Relaxed point defects in TiO2 (P42/mnm)

Each is one defect in a periodic cell, named by the atoms that it adds and removes. Nearby atoms may have rearranged, and its site needn't be the most stable one. Unless it was free, the lattice is the bulk crystal's, which may come from another functional.

One interstitial S atom (O52STi26, charge -2), loosely relaxed in r2SCAN:
79
Lattice="9.1936 0 -2.9537 0 4.5968 -8.861 4.5968 9.1936 0" pbc="T T T"
O 8.322 5.458 -10.356
O 8.307 10.002 -10.401
Ti 6.848 6.886 -10.333
Ti 11.385 11.49 -10.294
O 10.081 12.864 -10.326
O 10.238 8.499 -10.096
Ti 4.463 4.644 -8.856
S 2.129 5.203 -8.875
O 6.016 5.973 -8.863
O 10.628 5.969 -8.901
O 3.275 7.828 -8.866
O 7.801 7.784 -8.874
Ti 9.101 9.267 -8.852
O 6.04 10.508 -8.862
O 7.923 12.143 -8.855
O 12.383 12.371 -8.868
Ti 9.296 4.569 -8.849
Ti 4.591 9.191 -8.849
O 10.551 10.659 -8.798
O 8.309 5.5 -7.465
O 5.499 3.696 -7.389
Ti 6.877 6.899 -7.392
Ti 2.244 6.973 -7.418
O 5.524 8.274 -7.369
O 10.112 8.295 -7.391
O 3.718 10.083 -7.369
O 12.911 10.089 -7.377
Ti 6.865 11.427 -7.355
Ti 11.549 11.515 -7.389
O 8.282 10.038 -7.288
O 5.42 12.706 -7.345
O 3.922 5.648 -7.227
O 10.565 6.06 -5.972
O 3.195 3.199 -5.927
O 7.812 3.215 -5.9
Ti 4.641 4.555 -5.939
Ti 9.106 4.686 -5.923
O 6.112 5.94 -5.873
O 7.846 7.743 -5.906
O 3.237 7.813 -5.881
Ti 4.587 9.212 -5.89
Ti 9.286 9.153 -5.922
O 6.03 10.535 -5.873
O 10.629 10.572 -5.899
O 10.242 3.909 -4.679
O 0.902 3.666 -4.451
Ti 11.423 6.798 -4.461
Ti 2.363 6.938 -4.454
Ti 2.346 2.292 -4.402
Ti 6.888 2.291 -4.425
O 5.513 3.652 -4.415
O 3.728 5.495 -4.416
O 8.342 5.467 -4.391
Ti 6.972 6.85 -4.442
O 10.131 8.247 -4.432
O 5.533 8.253 -4.43
O 8.328 10.075 -4.438
O 12.943 10.059 -4.437
O 6.106 1.33 -2.99
O 10.054 2.486 -2.958
O 3.227 3.209 -3.008
O 7.733 3.23 -2.957
Ti 9.357 4.318 -2.954
Ti 4.603 4.602 -2.977
O 6.044 5.928 -2.98
O 12.349 7.736 -2.954
O 3.196 7.775 -2.961
Ti 13.594 9.1 -2.953
Ti 9.191 9.183 -2.964
O 1.431 1.369 -2.938
O 10.616 5.929 -2.947
O 7.812 7.788 -2.916
Ti 4.685 9.1 -2.948
O 3.935 1.058 -1.631
Ti 2.24 2.385 -1.459
O 5.502 3.659 -1.482
O 3.717 5.486 -1.49
Ti 6.94 6.778 -1.498
O 5.426 8.103 -1.54

One interstitial S atom (O52STi26), loosely relaxed in r2SCAN:
79
Lattice="9.1936 0 -2.9537 0 4.5968 -8.861 4.5968 9.1936 0" pbc="T T T"
Ti 6.921 6.92 -10.351
O 10.123 8.389 -10.365
O 8.285 10.063 -10.356
O 10.129 12.932 -10.359
O 8.298 5.517 -10.336
Ti 11.566 11.546 -10.343
O 7.981 12.247 -8.955
Ti 4.637 4.517 -8.904
O 1.273 6.254 -8.942
O 7.822 7.796 -8.863
Ti 4.623 9.174 -8.863
Ti 9.212 9.178 -8.881
O 6.041 10.561 -8.898
O 10.587 10.618 -8.881
Ti 9.177 4.615 -8.846
O 5.966 6.023 -8.849
O 10.475 6.262 -8.786
O 3.254 7.804 -8.845
O 12.28 12.453 -8.779
O 5.495 3.741 -7.366
S 1.774 4.259 -7.38
O 3.445 5.36 -7.389
O 8.274 5.506 -7.372
Ti 6.895 6.852 -7.398
Ti 2.269 7.075 -7.383
O 5.532 8.344 -7.383
O 10.159 8.386 -7.364
O 8.328 10.042 -7.385
O 3.701 10.112 -7.383
O 12.892 10.104 -7.382
Ti 6.925 11.237 -7.375
Ti 11.46 11.446 -7.398
O 4.944 12.444 -7.38
O 7.818 3.196 -5.913
Ti 4.636 4.526 -5.859
Ti 9.201 4.563 -5.919
O 5.949 6.027 -5.928
O 10.581 6.034 -5.933
O 3.255 7.808 -5.936
O 7.802 7.798 -5.915
Ti 9.259 9.137 -5.88
Ti 4.614 9.204 -5.91
O 6.039 10.559 -5.864
O 10.571 10.627 -5.87
O 3.378 3.051 -5.823
O 0.934 3.722 -4.469
O 10.132 3.798 -4.464
O 8.276 5.509 -4.465
Ti 6.886 6.935 -4.461
Ti 2.38 2.338 -4.392
Ti 6.936 2.314 -4.435
O 5.546 3.743 -4.407
O 3.68 5.492 -4.448
Ti 2.304 6.874 -4.428
Ti 11.491 6.896 -4.439
O 5.5 8.308 -4.425
O 10.077 8.29 -4.422
O 8.293 10.067 -4.404
O 12.891 10.106 -4.448
Ti 9.183 0.017 -2.966
O 6.002 1.422 -2.952
O 3.227 3.231 -2.961
O 7.822 3.203 -2.951
Ti 9.175 4.703 -2.997
O 5.991 6.021 -2.971
O 7.813 7.793 -2.975
O 12.288 7.867 -3.027
Ti 4.594 9.201 -2.955
Ti 9.184 9.265 -2.954
O 1.405 1.42 -2.941
Ti 4.611 4.659 -2.93
O 10.59 6.028 -2.934
O 3.224 7.814 -2.926
O 3.675 0.89 -1.452
Ti 2.27 2.298 -1.473
O 5.51 3.718 -1.487
O 3.705 5.516 -1.461
Ti 6.938 6.937 -1.503
O 5.536 8.323 -1.446

One interstitial S atom (O52STi26, charge +2), loosely relaxed in r2SCAN:
79
Lattice="9.1936 0 -2.9537 0 4.5968 -8.861 4.5968 9.1936 0" pbc="T T T"
Ti 13.624 13.645 -11.757
O 8.2 5.415 -10.291
Ti 7.003 6.866 -10.314
O 10.093 8.336 -10.314
O 8.243 10.08 -10.289
O 10.161 12.861 -10.343
Ti 11.493 11.431 -10.232
O 5.812 6.078 -8.913
O 7.784 7.76 -8.851
Ti 9.229 9.165 -8.853
O 5.983 10.654 -8.883
O 7.846 12.342 -8.864
Ti 4.693 4.458 -8.825
Ti 9.289 4.58 -8.826
O 10.577 6.004 -8.849
Ti 4.622 9.379 -8.767
O 10.545 10.599 -8.818
O 12.41 12.335 -8.834
O 1.18 6.142 -8.71
O 3.339 7.823 -8.711
O 0.911 3.728 -7.389
O 5.541 3.704 -7.353
O 3.657 5.455 -7.409
O 8.239 5.454 -7.389
Ti 6.795 6.944 -7.384
O 5.534 8.35 -7.355
O 10.08 8.282 -7.369
O 12.794 10.023 -7.377
O 8.263 10.064 -7.377
Ti 6.948 11.503 -7.358
Ti 2.371 6.937 -7.274
Ti 11.468 6.962 -7.311
O 3.671 10.079 -7.325
Ti 11.545 11.461 -7.329
Ti 9.068 4.64 -5.955
O 5.971 10.616 -5.996
O 7.804 3.139 -5.851
O 3.225 3.191 -5.948
Ti 4.543 4.607 -5.932
O 5.981 5.983 -5.935
O 10.563 5.956 -5.891
O 3.192 7.8 -5.869
O 7.78 7.769 -5.914
Ti 9.139 9.227 -5.91
O 10.541 10.608 -5.892
Ti 4.673 9.215 -5.8
O 3.677 5.519 -4.458
Ti 6.852 6.909 -4.472
Ti 2.295 2.257 -4.414
Ti 6.744 2.313 -4.391
O 0.898 3.705 -4.391
O 5.506 3.757 -4.43
O 8.274 5.467 -4.421
Ti 11.415 6.784 -4.404
O 5.419 8.159 -4.443
O 10.119 8.265 -4.45
O 12.718 9.992 -4.36
O 8.326 10.054 -4.431
O 10.033 3.613 -4.315
O 5.928 10.357 -3.458
O 3.311 3.215 -3.035
Ti 4.603 4.777 -3.008
O 7.811 7.748 -2.985
Ti 9.247 9.046 -3.003
O 5.805 1.481 -2.86
O 7.746 3.172 -2.926
Ti 9.091 4.672 -2.877
O 6.005 6.01 -2.918
O 10.536 5.974 -2.933
O 3.193 7.747 -2.923
O 12.383 7.695 -2.928
Ti 4.528 9.235 -2.851
O 3.638 0.639 -1.467
O 5.38 3.677 -1.455
O 3.664 5.486 -1.455
Ti 6.903 6.983 -1.471
Ti 3.842 2.428 -1.45
O 5.506 8.359 -1.443
S 1.359 2.121 -1.294

One interstitial S atom (O52STi26, charge +4), loosely relaxed in r2SCAN:
79
Lattice="9.1936 0 -2.9537 0 4.5968 -8.861 4.5968 9.1936 0" pbc="T T T"
O 10.168 12.8 -10.56
Ti 6.927 6.988 -10.391
Ti 11.526 11.301 -10.413
O 8.274 5.51 -10.348
O 10.067 8.408 -10.33
O 8.273 10.151 -10.341
O 7.497 3.396 -8.854
Ti 5.737 4.253 -8.86
Ti 9.294 4.692 -8.884
O 6.05 6.02 -8.87
O 10.599 6.032 -8.898
O 7.805 7.842 -8.88
O 3.195 7.866 -8.861
Ti 4.637 9.194 -8.874
O 10.59 10.627 -8.855
O 6.037 10.662 -8.858
O 8.196 12.458 -8.857
S 2.899 4.633 -8.836
O 1.251 6.235 -8.85
Ti 9.179 9.274 -8.839
O 3.589 5.364 -7.65
O 8.288 5.54 -7.396
Ti 11.496 6.909 -7.364
Ti 6.97 6.986 -7.392
Ti 2.173 7.119 -7.406
O 5.532 8.325 -7.415
O 10.086 8.322 -7.404
O 3.759 10.111 -7.351
O 8.29 10.128 -7.36
O 12.943 10.088 -7.41
Ti 6.803 11.375 -7.251
Ti 11.603 11.359 -7.307
O 5.439 12.849 -7.343
O 5.571 3.594 -7.159
Ti 9.114 4.572 -5.988
O 5.93 6.043 -5.963
O 3.142 3.224 -5.904
O 7.821 3.156 -5.873
O 10.582 6.013 -5.935
O 3.234 7.773 -5.928
O 7.791 7.819 -5.9
Ti 4.618 9.081 -5.888
Ti 9.222 9.195 -5.928
O 6.014 10.549 -5.855
O 10.629 10.536 -5.882
Ti 4.594 4.549 -5.84
O 0.85 3.689 -4.456
O 10.061 3.808 -4.454
O 8.246 5.529 -4.459
Ti 6.844 6.884 -4.518
Ti 11.489 6.872 -4.503
Ti 6.85 2.244 -4.383
Ti 2.338 2.293 -4.374
O 5.468 3.699 -4.447
O 3.678 5.496 -4.425
O 5.494 8.288 -4.401
O 10.061 8.288 -4.416
O 8.295 10.114 -4.432
O 12.86 10.063 -4.411
O 7.798 3.227 -2.981
Ti 9.088 4.703 -2.998
O 5.977 5.97 -2.992
O 10.604 5.956 -2.996
O 12.408 7.749 -2.972
O 3.183 7.813 -2.967
O 7.748 7.811 -2.957
Ti 9.142 9.108 -3.02
O 1.388 1.431 -2.914
O 5.936 1.442 -2.911
O 3.211 3.182 -2.922
Ti 4.519 4.588 -2.941
Ti 13.649 9.133 -2.92
Ti 4.652 9.208 -2.894
Ti 6.797 6.794 -1.603
O 5.517 3.739 -1.473
O 3.708 5.515 -1.487
O 5.501 8.29 -1.476
Ti 2.133 2.477 -1.441
O 3.542 0.759 -1.199

One interstitial S atom (O52STi26, charge +6), loosely relaxed in r2SCAN:
79
Lattice="9.1936 0 -2.9537 0 4.5968 -8.861 4.5968 9.1936 0" pbc="T T T"
Ti 6.894 7.013 -10.388
O 10.109 8.304 -10.376
O 10.142 12.916 -10.387
O 8.26 5.481 -10.291
O 8.297 10.092 -10.306
Ti 11.509 11.381 -10.287
S 2.306 4.603 -8.865
Ti 4.991 4.587 -8.883
O 1.393 5.943 -8.863
O 5.971 6.094 -8.866
O 10.611 6.064 -8.868
O 3.242 7.772 -8.859
O 7.847 7.8 -8.872
Ti 4.608 9.197 -8.854
O 5.972 10.625 -8.867
O 12.455 12.373 -8.894
O 7.812 12.453 -8.863
Ti 9.271 4.747 -8.781
Ti 9.257 9.121 -8.843
O 10.608 10.601 -8.833
O 1.271 3.932 -7.693
O 3.346 5.272 -7.699
O 5.559 3.735 -7.362
O 8.315 5.504 -7.403
Ti 6.94 6.972 -7.374
O 10.143 8.311 -7.369
O 5.56 8.354 -7.391
O 3.685 10.039 -7.368
O 8.306 10.07 -7.41
O 12.917 10.083 -7.367
Ti 11.587 11.541 -7.414
Ti 2.314 7.086 -7.307
Ti 6.912 11.292 -7.335
O 5.938 6.034 -5.967
O 3.222 3.143 -5.93
O 7.823 3.187 -5.896
Ti 9.146 4.539 -5.915
O 10.603 6.007 -5.911
O 3.292 7.753 -5.902
O 7.81 7.793 -5.908
Ti 4.646 9.149 -5.925
Ti 9.271 9.256 -5.914
O 5.946 10.649 -5.909
O 10.584 10.614 -5.922
Ti 4.599 4.495 -5.831
O 3.684 5.459 -4.459
O 8.264 5.49 -4.451
Ti 6.875 6.898 -4.529
O 12.849 10.064 -4.463
Ti 2.32 2.298 -4.432
Ti 6.824 2.258 -4.411
O 0.933 3.736 -4.443
O 5.493 3.717 -4.443
O 10.103 3.727 -4.41
Ti 11.468 6.82 -4.439
O 5.535 8.337 -4.411
O 10.095 8.296 -4.417
O 8.279 10.068 -4.421
Ti 2.352 6.903 -4.335
O 3.269 3.155 -2.954
O 7.8 3.195 -2.981
Ti 9.15 4.678 -2.988
O 5.922 6.049 -2.965
O 7.799 7.738 -2.952
Ti 9.149 9.057 -3.04
Ti 4.633 9.3 -3.034
O 5.957 1.427 -2.923
O 1.396 1.462 -2.934
Ti 4.568 4.658 -2.929
O 10.56 5.999 -2.944
O 12.432 7.706 -2.947
O 3.277 7.759 -2.897
Ti 13.407 9.211 -2.936
Ti 6.9 6.713 -1.56
Ti 2.306 2.506 -1.528
O 5.527 3.763 -1.491
O 3.654 5.446 -1.466
O 3.343 0.677 -1.175
O 5.864 8.531 -1.167

One interstitial S atom (O52STi26, charge +1, atomic moments summing to 0.8 μB), loosely relaxed in r2SCAN:
79
Lattice="9.1936 0 -2.9537 0 4.5968 -8.861 4.5968 9.1936 0" pbc="T T T"
Ti 6.895 6.949 -10.356
O 10.124 8.371 -10.357
Ti 11.496 11.517 -10.361
O 8.297 5.506 -10.329
O 8.298 10.083 -10.344
O 10.108 12.91 -10.349
O 1.271 6.255 -8.953
Ti 4.672 4.57 -8.888
O 5.982 6.019 -8.852
O 3.25 7.813 -8.858
O 7.814 7.794 -8.865
Ti 4.6 9.224 -8.873
Ti 9.221 9.158 -8.864
O 6.052 10.541 -8.891
O 10.595 10.597 -8.864
O 7.924 12.287 -8.918
O 10.512 6.128 -8.84
O 12.309 12.436 -8.821
Ti 9.003 4.667 -8.746
O 5.515 3.722 -7.375
S 1.851 4.285 -7.448
O 3.575 5.419 -7.4
Ti 6.832 6.951 -7.38
Ti 2.298 7.088 -7.406
O 5.511 8.338 -7.383
O 10.137 8.321 -7.375
O 8.35 10.027 -7.379
O 3.708 10.13 -7.386
O 12.897 10.105 -7.38
Ti 6.957 11.228 -7.369
Ti 11.457 11.441 -7.383
O 5.109 12.505 -7.415
O 8.245 5.514 -7.341
O 7.817 3.191 -5.909
Ti 4.657 4.544 -5.876
Ti 9.231 4.548 -5.874
O 5.962 6.029 -5.924
O 10.587 6.02 -5.93
O 3.229 7.813 -5.93
O 7.797 7.797 -5.91
Ti 9.251 9.13 -5.873
Ti 4.589 9.229 -5.893
O 6.041 10.553 -5.866
O 10.582 10.61 -5.883
O 3.384 3.057 -5.812
O 0.902 3.736 -4.485
O 10.134 3.791 -4.452
O 3.69 5.486 -4.458
O 8.276 5.506 -4.452
Ti 11.504 6.919 -4.452
O 12.87 10.097 -4.457
Ti 2.354 2.342 -4.411
Ti 6.923 2.324 -4.436
O 5.554 3.744 -4.405
Ti 2.3 6.844 -4.439
Ti 6.89 6.918 -4.44
O 5.494 8.307 -4.43
O 10.089 8.286 -4.417
O 8.298 10.062 -4.408
Ti 9.129 0.072 -2.987
O 3.216 3.236 -2.967
Ti 9.163 4.695 -2.976
O 5.987 6.023 -2.962
O 10.591 6.015 -2.951
O 7.805 7.793 -2.967
O 12.311 7.849 -2.995
Ti 4.617 9.176 -2.956
Ti 9.179 9.259 -2.954
O 1.4 1.416 -2.946
O 6.002 1.416 -2.947
O 7.823 3.2 -2.949
Ti 4.598 4.63 -2.944
O 3.22 7.803 -2.948
O 3.682 0.891 -1.454
Ti 2.281 2.279 -1.486
O 5.502 3.712 -1.486
O 3.711 5.521 -1.468
Ti 6.92 6.927 -1.506
O 5.517 8.325 -1.434

One interstitial S atom (O52STi26, charge +3, atomic moments summing to 0.8 μB), loosely relaxed in r2SCAN:
79
Lattice="9.1936 0 -2.9537 0 4.5968 -8.861 4.5968 9.1936 0" pbc="T T T"
O 8.214 5.409 -10.317
Ti 7.043 6.863 -10.322
O 10.1 8.331 -10.328
O 8.23 10.072 -10.279
O 10.165 12.861 -10.342
Ti 11.491 11.44 -10.24
O 5.774 6.107 -8.954
Ti 9.29 4.549 -8.866
O 10.567 6.003 -8.869
O 5.985 10.664 -8.864
Ti 4.686 4.442 -8.823
O 1.187 6.16 -8.773
O 7.795 7.744 -8.847
Ti 9.236 9.149 -8.842
Ti 4.622 9.404 -8.786
O 10.542 10.597 -8.825
O 7.847 12.335 -8.844
O 12.411 12.323 -8.834
O 3.384 7.795 -8.732
O 0.917 3.722 -7.411
O 3.649 5.448 -7.409
O 8.212 5.447 -7.426
Ti 6.78 6.946 -7.385
O 10.076 8.281 -7.364
O 5.541 8.367 -7.361
O 12.793 10.007 -7.387
O 8.259 10.059 -7.375
O 5.537 3.7 -7.345
Ti 2.394 6.948 -7.255
Ti 11.423 6.916 -7.323
O 3.673 10.079 -7.332
Ti 11.531 11.443 -7.333
Ti 6.951 11.492 -7.33
Ti 9.019 4.645 -6.003
O 7.785 3.146 -5.863
O 3.215 3.185 -5.911
Ti 4.533 4.603 -5.932
O 10.532 5.943 -5.893
O 5.962 6.001 -5.927
O 3.204 7.786 -5.859
O 7.78 7.753 -5.923
Ti 9.122 9.228 -5.899
O 5.973 10.615 -5.922
O 10.536 10.599 -5.876
Ti 4.674 9.215 -5.83
O 3.656 5.503 -4.453
Ti 6.863 6.902 -4.469
O 10.115 8.271 -4.454
Ti 2.282 2.266 -4.362
Ti 6.734 2.334 -4.396
O 0.901 3.728 -4.4
O 5.511 3.766 -4.43
O 8.269 5.448 -4.427
Ti 11.387 6.774 -4.411
O 5.461 8.23 -4.426
O 8.271 10.03 -4.413
O 12.807 10.042 -4.395
O 10.025 3.565 -4.333
O 5.831 10.499 -3.251
O 3.341 3.18 -2.99
Ti 4.603 4.792 -3.006
O 7.828 7.727 -2.973
Ti 9.239 9.039 -3
O 5.783 1.499 -2.851
O 7.765 3.167 -2.942
Ti 9.06 4.693 -2.851
O 5.992 6.032 -2.923
O 10.531 5.957 -2.938
O 3.168 7.721 -2.935
O 12.37 7.7 -2.948
Ti 13.621 9.032 -2.94
Ti 4.475 9.16 -2.901
O 3.644 0.634 -1.466
O 5.445 3.722 -1.463
O 3.658 5.486 -1.459
Ti 6.894 6.994 -1.46
O 5.511 8.353 -1.456
Ti 4.02 2.41 -1.439
S 1.478 2.195 -1.274

One interstitial S atom (O52STi26, charge +5, atomic moments summing to 0.8 μB), loosely relaxed in r2SCAN:
79
Lattice="9.1936 0 -2.9537 0 4.5968 -8.861 4.5968 9.1936 0" pbc="T T T"
Ti 6.856 7.077 -10.374
O 10.055 8.388 -10.366
Ti 11.478 11.254 -10.394
O 8.241 10.133 -10.317
O 10.254 12.907 -10.344
O 8.082 5.353 -10.225
Ti 6.475 4.481 -8.879
Ti 9.431 4.608 -8.87
S 2.936 4.755 -8.853
O 10.566 6.07 -8.901
O 5.915 6.218 -8.863
O 3.185 7.849 -8.878
O 7.845 7.819 -8.877
Ti 4.607 9.205 -8.881
O 5.994 10.639 -8.854
O 10.584 10.571 -8.85
O 12.413 12.316 -8.861
O 7.902 12.48 -8.853
O 1.34 6.076 -8.842
Ti 9.158 9.244 -8.831
O 3.519 5.378 -7.623
O 8.088 5.381 -7.513
O 0.931 3.724 -7.423
O 5.673 3.728 -7.39
Ti 11.49 6.91 -7.357
Ti 6.922 7.048 -7.387
Ti 2.197 7.154 -7.378
O 10.1 8.334 -7.38
O 5.544 8.377 -7.395
O 12.909 10.033 -7.366
O 3.709 10.057 -7.37
O 8.268 10.1 -7.358
Ti 11.549 11.292 -7.324
Ti 6.81 11.369 -7.286
Ti 9.029 4.56 -5.996
O 10.527 6.029 -5.954
O 5.924 6.066 -5.958
O 7.81 3.127 -5.891
O 3.211 3.179 -5.929
Ti 4.675 4.503 -5.91
O 3.24 7.775 -5.93
O 7.822 7.795 -5.892
Ti 4.612 9.124 -5.874
Ti 9.211 9.177 -5.906
O 5.972 10.607 -5.852
O 10.559 10.581 -5.875
O 5.492 3.715 -4.472
O 10.019 3.784 -4.452
O 3.672 5.471 -4.506
O 8.213 5.508 -4.473
Ti 6.843 6.896 -4.501
Ti 11.464 6.852 -4.516
Ti 2.395 2.249 -4.396
Ti 6.85 2.24 -4.378
O 0.917 3.743 -4.405
O 5.52 8.319 -4.398
O 10.09 8.3 -4.382
O 8.293 10.071 -4.374
O 12.835 10.054 -4.406
O 7.8 3.204 -2.981
Ti 4.488 4.655 -3.003
Ti 9.051 4.714 -2.982
O 5.936 6.015 -2.997
O 10.532 5.981 -2.994
O 12.392 7.702 -2.966
O 3.2 7.77 -2.958
O 1.383 1.439 -2.922
O 5.923 1.452 -2.904
O 3.22 3.181 -2.924
O 7.795 7.788 -2.915
Ti 9.217 9.071 -2.949
Ti 13.544 9.125 -2.906
Ti 4.682 9.21 -2.878
Ti 6.77 6.817 -1.579
Ti 2.134 2.528 -1.491
O 5.51 3.796 -1.512
O 3.661 5.489 -1.498
O 5.504 8.311 -1.421
O 3.513 0.778 -1.225

One interstitial B atom (BO52Ti26, charge +3), loosely relaxed in r2SCAN:
79
Lattice="9.1936 0 -2.9537 0 4.5968 -8.861 4.5968 9.1936 0" pbc="T T T"
Ti 6.915 6.961 -10.371
O 10.065 8.298 -10.367
O 10.088 12.849 -10.356
O 8.302 5.496 -10.344
O 8.293 10.159 -10.306
Ti 11.52 11.419 -10.31
Ti 4.82 4.576 -8.936
O 10.552 6.075 -8.851
O 7.809 7.809 -8.873
Ti 4.613 9.159 -8.864
Ti 9.174 9.208 -8.865
O 5.998 10.604 -8.856
O 10.612 10.588 -8.853
O 12.439 12.385 -8.895
Ti 9.198 4.695 -8.807
O 1.591 5.702 -8.832
O 6 6.019 -8.849
O 3.196 7.776 -8.847
O 7.61 12.683 -8.833
B 2.304 4.594 -8.123
O 5.506 3.709 -7.399
O 1.198 3.887 -7.423
O 3.406 5.305 -7.416
O 8.309 5.496 -7.381
Ti 6.906 6.92 -7.381
O 5.528 8.319 -7.388
O 10.104 8.302 -7.392
O 3.686 10.056 -7.387
O 8.314 10.102 -7.4
O 12.897 10.088 -7.397
Ti 11.551 11.488 -7.397
Ti 11.469 6.853 -7.334
Ti 2.291 7.09 -7.32
Ti 6.879 11.301 -7.34
O 3.242 3.125 -5.896
O 7.802 3.199 -5.917
Ti 4.595 4.536 -5.888
Ti 9.207 4.493 -5.882
O 5.952 6.01 -5.944
O 10.601 5.975 -5.889
O 3.24 7.769 -5.906
O 7.805 7.791 -5.911
Ti 4.594 9.185 -5.894
Ti 9.295 9.164 -5.898
O 5.958 10.616 -5.904
O 10.603 10.599 -5.915
O 8.287 5.495 -4.453
Ti 6.912 6.89 -4.493
O 8.312 0.943 -4.434
Ti 2.336 2.335 -4.426
Ti 6.832 2.31 -4.425
O 10.08 3.65 -4.387
O 0.923 3.708 -4.439
O 5.481 3.705 -4.441
O 3.68 5.473 -4.447
Ti 11.473 6.881 -4.432
O 5.502 8.297 -4.44
O 10.107 8.294 -4.427
O 8.294 10.08 -4.445
O 6.021 1.396 -2.963
O 7.766 3.234 -2.953
Ti 9.156 4.678 -2.967
O 5.985 6.002 -2.959
O 10.585 5.989 -2.959
O 3.182 7.793 -2.951
O 7.767 7.804 -2.961
Ti 4.631 9.169 -2.979
Ti 9.124 9.223 -2.976
Ti 13.583 9.203 -3.008
O 1.42 1.384 -2.939
O 3.196 3.195 -2.939
Ti 4.571 4.659 -2.933
O 12.404 7.768 -2.932
O 3.77 0.938 -1.492
Ti 2.341 2.272 -1.509
O 5.486 3.7 -1.485
O 3.701 5.495 -1.466
Ti 6.822 6.925 -1.538
O 5.42 8.258 -1.493

One interstitial Fe atom (FeO52Ti26, charge +2), loosely relaxed in r2SCAN:
79
Lattice="9.1936 0 -2.9537 0 4.5968 -8.861 4.5968 9.1936 0" pbc="T T T"
Ti 6.886 6.969 -10.361
O 8.286 10.057 -10.351
O 10.179 12.915 -10.393
O 8.232 5.481 -10.287
O 10.126 8.342 -10.327
Ti 11.525 11.424 -10.319
Ti 4.88 4.523 -8.867
Fe 2.312 4.611 -8.863
O 5.994 6.037 -8.859
O 10.6 6.029 -8.858
O 1.239 6.166 -8.862
O 3.242 7.766 -8.86
O 7.819 7.803 -8.869
Ti 4.606 9.197 -8.861
Ti 9.203 9.194 -8.855
O 5.974 10.629 -8.866
O 7.971 12.243 -8.865
O 12.466 12.361 -8.882
Ti 9.251 4.622 -8.842
O 10.596 10.628 -8.845
O 1.063 3.84 -7.512
O 3.563 5.37 -7.51
O 8.314 5.492 -7.417
Ti 2.307 6.946 -7.366
Ti 6.936 6.921 -7.379
Ti 11.51 6.926 -7.368
O 5.542 8.326 -7.389
O 10.128 8.318 -7.382
O 3.698 10.061 -7.378
O 8.284 10.055 -7.368
O 12.931 10.077 -7.358
Ti 6.909 11.436 -7.376
Ti 11.591 11.47 -7.379
O 5.59 3.728 -7.339
O 3.218 3.184 -5.916
O 7.822 3.193 -5.893
Ti 4.571 4.595 -5.907
Ti 9.181 4.596 -5.905
O 5.961 6.028 -5.939
O 10.589 6.028 -5.917
O 3.243 7.786 -5.912
O 7.823 7.774 -5.903
Ti 4.641 9.16 -5.907
Ti 9.225 9.21 -5.907
O 5.984 10.618 -5.913
O 10.591 10.605 -5.923
O 5.485 3.721 -4.458
O 10.129 3.749 -4.453
Ti 6.908 6.873 -4.455
O 12.825 10.068 -4.477
Ti 2.307 2.307 -4.439
Ti 6.829 2.321 -4.437
O 0.927 3.713 -4.432
O 3.691 5.499 -4.442
O 8.282 5.483 -4.435
Ti 11.467 6.883 -4.443
O 5.527 8.301 -4.423
O 10.098 8.308 -4.403
O 8.288 10.087 -4.432
O 1.403 1.424 -2.951
O 3.231 3.183 -2.955
O 7.818 3.171 -2.971
Ti 4.567 4.632 -2.953
Ti 9.222 4.596 -2.962
O 5.973 6.016 -2.952
O 7.81 7.771 -2.961
O 12.418 7.76 -2.958
Ti 9.156 9.181 -2.973
Ti 8.936 0.07 -2.947
O 5.944 1.437 -2.936
O 10.591 5.997 -2.95
O 3.257 7.77 -2.926
Ti 4.661 9.198 -2.947
Ti 2.311 2.357 -1.489
O 5.518 3.74 -1.485
O 3.676 5.472 -1.474
Ti 6.919 6.829 -1.507
O 3.563 0.772 -1.356
O 5.662 8.436 -1.354

One interstitial Fe atom (FeO52Ti26, charge +4, atomic moments summing to 3.9 μB), loosely relaxed in r2SCAN:
79
Lattice="9.1936 0 -2.9537 0 4.5968 -8.861 4.5968 9.1936 0" pbc="T T T"
Ti 6.873 7.001 -10.384
O 10.137 12.903 -10.375
O 8.23 5.495 -10.286
O 10.098 8.321 -10.339
O 8.27 10.073 -10.324
Ti 11.491 11.391 -10.282
Fe 2.288 4.601 -8.855
Ti 4.965 4.588 -8.863
Ti 9.277 4.654 -8.852
O 10.596 6.034 -8.867
O 1.292 6.069 -8.855
O 6.001 6.07 -8.857
O 7.812 7.817 -8.866
Ti 4.591 9.196 -8.852
O 5.963 10.61 -8.858
O 7.879 12.326 -8.855
O 12.426 12.363 -8.878
O 3.21 7.785 -8.85
Ti 9.212 9.164 -8.829
O 10.581 10.603 -8.826
O 1.03 3.815 -7.524
O 3.544 5.389 -7.522
O 8.301 5.498 -7.417
Ti 6.949 6.954 -7.38
O 5.521 8.331 -7.378
O 10.106 8.304 -7.368
O 3.678 10.054 -7.363
O 8.274 10.063 -7.37
Ti 11.593 11.491 -7.385
O 5.552 3.72 -7.339
Ti 11.494 6.903 -7.298
Ti 2.312 7.058 -7.297
O 12.914 10.08 -7.344
Ti 6.881 11.32 -7.329
O 3.178 3.171 -5.924
O 7.792 3.198 -5.887
Ti 4.531 4.561 -5.903
Ti 9.112 4.575 -5.932
O 5.95 6.03 -5.94
O 10.564 6.009 -5.904
O 3.234 7.789 -5.875
O 7.802 7.788 -5.896
Ti 4.619 9.152 -5.89
Ti 9.256 9.219 -5.869
O 5.951 10.61 -5.885
O 10.573 10.601 -5.915
O 5.452 3.717 -4.457
Ti 6.865 6.884 -4.511
O 12.814 10.079 -4.462
Ti 2.286 2.293 -4.419
Ti 6.773 2.303 -4.419
O 0.903 3.713 -4.431
O 10.092 3.734 -4.432
O 3.666 5.49 -4.445
O 8.26 5.493 -4.433
Ti 11.425 6.843 -4.424
O 5.507 8.309 -4.402
O 10.067 8.299 -4.385
O 8.269 10.084 -4.417
O 3.22 3.188 -2.964
O 7.786 3.196 -2.976
Ti 4.549 4.647 -2.953
Ti 9.157 4.632 -2.976
O 5.938 6.008 -2.972
O 1.397 1.433 -2.923
O 5.943 1.436 -2.923
O 10.555 5.983 -2.935
O 12.365 7.73 -2.944
O 3.224 7.768 -2.907
O 7.772 7.764 -2.932
Ti 9.088 9.134 -2.95
Ti 4.635 9.221 -2.941
Ti 13.401 9.213 -2.937
Ti 6.865 6.738 -1.553
Ti 2.296 2.479 -1.518
O 5.495 3.744 -1.484
O 3.651 5.468 -1.469
O 3.544 0.79 -1.325
O 5.627 8.408 -1.328
